Relaxed point defects in SnGeO4 (Cmmm)

Each is one defect in a periodic cell, named by the atoms that it adds and removes. Nearby atoms may have rearranged, and its site needn't be the most stable one. Unless it was free, the lattice is the bulk crystal's, which may come from another functional.

One interstitial K atom (Ge13KO52Sn13, charge +1), loosely relaxed in r2SCAN:
79
Lattice="-6.4284 6.5445 3.0432 3.2142 3.2723 9.1296 3.2142 9.8168 0" pbc="T T T"
O 1.835 9.796 1.445
Ge 0.051 3.251 1.51
O 1.338 6.36 1.533
O -1.835 3.223 1.575
O -1.364 6.222 1.561
Ge -0.051 9.681 1.624
O 0.039 2.01 2.927
Sn -0.023 6.497 3.023
Sn -6.292 6.56 3.041
O 3.184 7.713 2.974
Sn 3.127 9.786 3.006
O -3.189 11.883 3.018
Sn -0.018 13.062 3.035
O -3.321 14.292 2.987
O 0.027 4.411 3.058
O -3.195 5.314 3.116
O -3.162 7.732 3.068
O -0.104 8.552 3.143
Sn -3.19 9.807 3.077
O 0.001 10.976 3.064
Ge -0.023 3.14 4.455
O 1.384 6.467 4.483
O 1.8 9.553 4.504
Ge -3.255 13.062 4.534
O -1.391 13.102 4.507
O 1.291 13.151 4.547
O 1.88 3.261 4.622
Ge -3.164 6.503 4.593
O -1.298 6.56 4.606
O -1.883 9.797 4.616
Ge -0.029 9.786 4.58
O -4.515 9.862 4.581
O -1.832 16.285 4.618
O 2.992 11.61 5.559
Sn 0.16 6.659 6.006
Sn 3.142 9.681 6.016
Sn -0.097 13.026 6.016
O -0.06 4.543 6.063
O -3.203 7.71 6.136
O 3.15 7.674 6.079
O 0.011 8.629 6.142
Sn -3.237 9.815 6.121
O 0.008 11 6.079
O -3.132 11.865 6.078
O 0.137 15.105 6.156
Ge -3.186 13.076 7.55
O -1.932 16.159 7.545
O 2.262 3.839 7.61
O -1.252 6.377 7.606
Ge 3.234 6.424 7.598
O 1.37 6.478 7.599
O 4.535 9.679 7.56
O -1.834 9.775 7.591
Ge 0.036 9.845 7.62
O 1.9 9.871 7.603
K 3.869 12.116 7.629
O 1.246 12.968 7.601
O -1.331 13.152 7.581
Ge 2.261 14.378 7.59
Ge -0.145 16.364 7.607
O -3.051 11.907 9.034
O 3.157 7.672 9.099
O 0.045 8.626 9.069
Sn -3.09 9.849 9.141
O 3.134 14.365 9.134
O 0.094 15.118 9.062
O -0.06 17.537 9.106
O 3.355 5.349 9.198
Sn 0.144 6.656 9.192
Sn 3.194 9.676 9.158
O 0.016 10.999 9.156
Sn -0.099 13.02 9.169
O 2.924 11.587 9.669
Ge 0.012 16.322 10.638
O 1.895 16.422 10.615
O -1.727 9.677 10.651
Ge 0.062 9.786 10.707
O -1.35 13.101 10.7
O 1.288 13.215 10.656
